Relaxed structures: F-43m GaN(110) on Fd-3m MgAl2O4(110)

3 cells of GaN(110) on 1 of MgAl2O4(110), with [1-1-2] along [1-10]; the film is strained by +3.5% and +3.5% in the plane and −1.5% along its normal. The learned potential PET-MAD placed the film on the substrate, for up to three pairs of terminations. DFT then relaxed up to 6 Å on each side of the interface, with the rest of the substrate held and the rest of the film rigid, and the same atoms of each slab alone.

The interface (28 Al, 36 Ga, 14 Mg, 36 N and 56 O atoms), relaxed in r2SCAN+rVV10:
170
Lattice="5.7005 0 0 0 8.0617 0 0 0 51.84" pbc="T T F"
O 3.697 4.549 6.682
O 2.929 1.198 6.888
Al 3.006 3.001 7.015
O 1.476 2.97 7.945
Mg 5.477 4.125 7.934
Mg 2.95 5.984 7.881
O 1.402 7.169 8.091
Al 1.571 0.89 8.162
O 4.378 7.204 8.198
Al 4.166 0.88 8.303
O 4.21 2.736 8.347
O 0.067 0.906 9.222
Al 0.059 6.991 9.374
O 2.78 1.151 9.504
Al 2.868 3.035 9.649
O 2.862 4.902 9.63
O 0.004 5.119 9.602
Mg 0.008 1.99 10.886
O 1.563 3.14 10.944
Al 1.419 5.048 10.91
Al 4.286 5.063 10.924
O 1.259 6.923 10.915
O 4.456 6.942 10.935
O 4.139 3.13 10.995
Mg 2.849 7.974 10.989
O 2.85 4.93 12.198
O 0 5.147 12.198
Al 2.85 3.023 12.351
Al 0 7.054 12.351
O 0 0.899 12.504
O 2.85 1.116 12.504
Al 1.425 1.008 13.776
Al 4.275 1.008 13.776
O 1.578 2.915 13.776
O 4.122 2.915 13.776
Mg 0 4.031 13.776
Mg 2.85 6.046 13.776
O 1.272 7.162 13.776
O 4.429 7.162 13.776
O 0 0.899 15.048
O 2.85 1.116 15.048
Al 2.85 3.023 15.201
Al 0 7.054 15.201
O 2.85 4.93 15.354
O 0 5.147 15.354
Mg 2.85 0 16.626
Mg 0 2.015 16.626
O 1.578 3.131 16.626
O 4.122 3.131 16.626
Al 1.425 5.039 16.626
Al 4.275 5.039 16.626
O 1.272 6.946 16.626
O 4.429 6.946 16.626
O 2.85 4.93 17.898
O 0 5.147 17.898
Al 2.85 3.023 18.051
Al 0 7.054 18.051
O 0 0.899 18.205
O 2.85 1.116 18.205
Al 1.425 1.008 19.476
Al 4.275 1.008 19.476
O 1.578 2.915 19.476
O 4.122 2.915 19.476
Mg 0 4.031 19.476
Mg 2.85 6.046 19.476
O 1.272 7.162 19.476
O 4.429 7.162 19.476
O 0 0.899 20.748
O 2.85 1.116 20.748
Al 2.85 3.023 20.901
Al 0 7.054 20.901
O 2.85 4.93 21.055
O 0 5.147 21.055
O 1.547 3.154 22.339
Al 4.28 5.032 22.31
Al 1.42 5.064 22.329
O 4.443 6.949 22.282
O 1.252 6.953 22.322
Mg 2.858 8.031 22.312
Mg 5.691 2 22.377
O 4.103 3.114 22.35
O 2.892 4.965 23.563
O 5.668 5.084 23.603
Al 2.78 3.115 23.725
O 2.812 1.246 23.847
Al 5.629 6.949 23.792
O 0.068 0.947 24.067
O 4.262 7.238 24.929
Al 1.547 0.603 24.998
O 1.261 6.956 25.038
Al 4.181 0.916 25.117
Mg 2.887 5.965 25.274
O 4.428 2.695 25.409
O 1.851 3.445 25.361
Mg 0.029 4.282 25.407
O 2.663 0.878 26.297
Al 3.216 3.369 26.515
O 4.064 4.97 26.566
N 0.941 5.297 27.968
Ga 4.856 6.073 27.986
N 4.766 8.006 28
Ga 3.032 0.727 28.117
N 2.828 2.721 28.193
Ga 1.097 3.504 28.418
Ga 0.032 0.607 29.501
Ga 1.954 6.056 29.485
N 1.915 8.041 29.531
N 5.674 2.623 29.634
N 3.824 5.38 29.569
Ga 3.861 3.424 29.662
Ga 2.892 0.656 31.132
N 0.976 5.358 31.116
Ga 4.791 6.06 31.126
N 4.772 8.047 31.14
N 2.861 2.666 31.179
Ga 0.996 3.359 31.216
Ga 0.035 0.658 32.694
N 0.005 2.662 32.724
Ga 3.837 3.362 32.723
N 3.822 5.356 32.7
Ga 1.94 6.041 32.686
N 1.916 8.041 32.695
Ga 2.888 0.667 34.265
N 2.867 2.667 34.264
Ga 0.988 3.354 34.265
N 0.967 5.355 34.264
Ga 4.788 6.042 34.265
N 4.767 8.042 34.264
Ga 0.038 0.667 35.831
N 0.017 2.667 35.83
Ga 3.838 3.354 35.831
N 3.817 5.355 35.83
Ga 1.938 6.042 35.831
N 1.917 8.042 35.83
Ga 2.888 0.667 37.397
N 2.867 2.667 37.396
Ga 0.988 3.354 37.397
N 0.967 5.355 37.396
Ga 4.788 6.042 37.397
N 4.767 8.042 37.396
Ga 0.038 0.667 38.962
N 0.017 2.667 38.962
Ga 3.838 3.354 38.962
N 3.817 5.355 38.962
Ga 1.938 6.042 38.962
N 1.917 8.042 38.962
Ga 2.888 0.667 40.528
N 2.867 2.667 40.528
Ga 0.988 3.354 40.528
N 0.967 5.355 40.528
Ga 4.788 6.042 40.528
N 4.767 8.042 40.528
Ga 0.046 0.673 42.064
N 0.024 2.674 42.09
Ga 3.847 3.36 42.064
N 3.825 5.361 42.09
Ga 1.947 6.048 42.064
N 1.925 8.048 42.09
Ga 2.905 0.68 43.704
N 2.855 2.66 43.667
Ga 1.005 3.367 43.704
N 0.955 5.348 43.667
Ga 4.805 6.055 43.704
N 4.755 8.035 43.667
Ga 0.228 0.806 44.967
Ga 4.029 3.494 44.967
Ga 2.128 6.181 44.967
N 5.672 2.64 45.174
N 3.772 5.328 45.174
N 1.871 8.015 45.174

The strained slab of F-43m GaN(110) alone (36 Ga and 36 N atoms), relaxed in r2SCAN+rVV10:
72
Lattice="5.7005 0 0 0 8.0617 0 0 0 30.24" pbc="T T F"
N 2.822 2.635 6.56
N 0.922 5.322 6.56
N 4.722 8.009 6.56
Ga 3.075 0.798 6.763
Ga 1.175 3.485 6.763
Ga 4.975 6.172 6.763
Ga 0.049 0.674 8.036
Ga 3.849 3.362 8.036
Ga 1.949 6.049 8.036
N 5.699 2.654 8.069
N 3.799 5.341 8.069
N 1.898 8.028 8.069
Ga 2.889 0.669 9.668
N 2.868 2.669 9.65
Ga 0.989 3.356 9.668
N 0.968 5.357 9.65
Ga 4.79 6.043 9.668
N 4.768 8.044 9.65
Ga 0.032 0.665 11.205
N 0.01 2.665 11.211
Ga 3.832 3.352 11.205
N 3.81 5.352 11.211
Ga 1.932 6.039 11.205
N 1.91 8.039 11.211
Ga 2.884 0.668 12.77
N 2.863 2.668 12.77
Ga 0.984 3.355 12.77
N 0.963 5.356 12.77
Ga 4.784 6.042 12.77
N 4.763 8.043 12.77
Ga 0.034 0.668 14.336
N 0.013 2.668 14.336
Ga 3.834 3.355 14.336
N 3.813 5.356 14.336
Ga 1.934 6.042 14.336
N 1.913 8.043 14.336
Ga 2.884 0.668 15.902
N 2.863 2.668 15.902
Ga 0.984 3.355 15.902
N 0.963 5.356 15.902
Ga 4.784 6.042 15.902
N 4.763 8.043 15.902
Ga 0.034 0.668 17.468
N 0.013 2.668 17.468
Ga 3.834 3.355 17.468
N 3.813 5.356 17.468
Ga 1.934 6.042 17.468
N 1.913 8.043 17.468
Ga 2.884 0.668 19.034
N 2.863 2.668 19.034
Ga 0.984 3.355 19.034
N 0.963 5.356 19.034
Ga 4.784 6.042 19.034
N 4.763 8.043 19.034
Ga 0.043 0.674 20.57
N 0.02 2.675 20.596
Ga 3.843 3.361 20.57
N 3.821 5.362 20.596
Ga 1.943 6.048 20.57
N 1.921 8.049 20.596
Ga 2.901 0.681 22.21
N 2.851 2.661 22.173
Ga 1.001 3.368 22.21
N 0.951 5.348 22.173
Ga 4.801 6.055 22.21
N 4.751 8.036 22.173
Ga 0.224 0.807 23.473
Ga 4.025 3.495 23.473
Ga 2.124 6.182 23.473
N 5.668 2.641 23.68
N 3.768 5.328 23.68
N 1.868 8.016 23.68
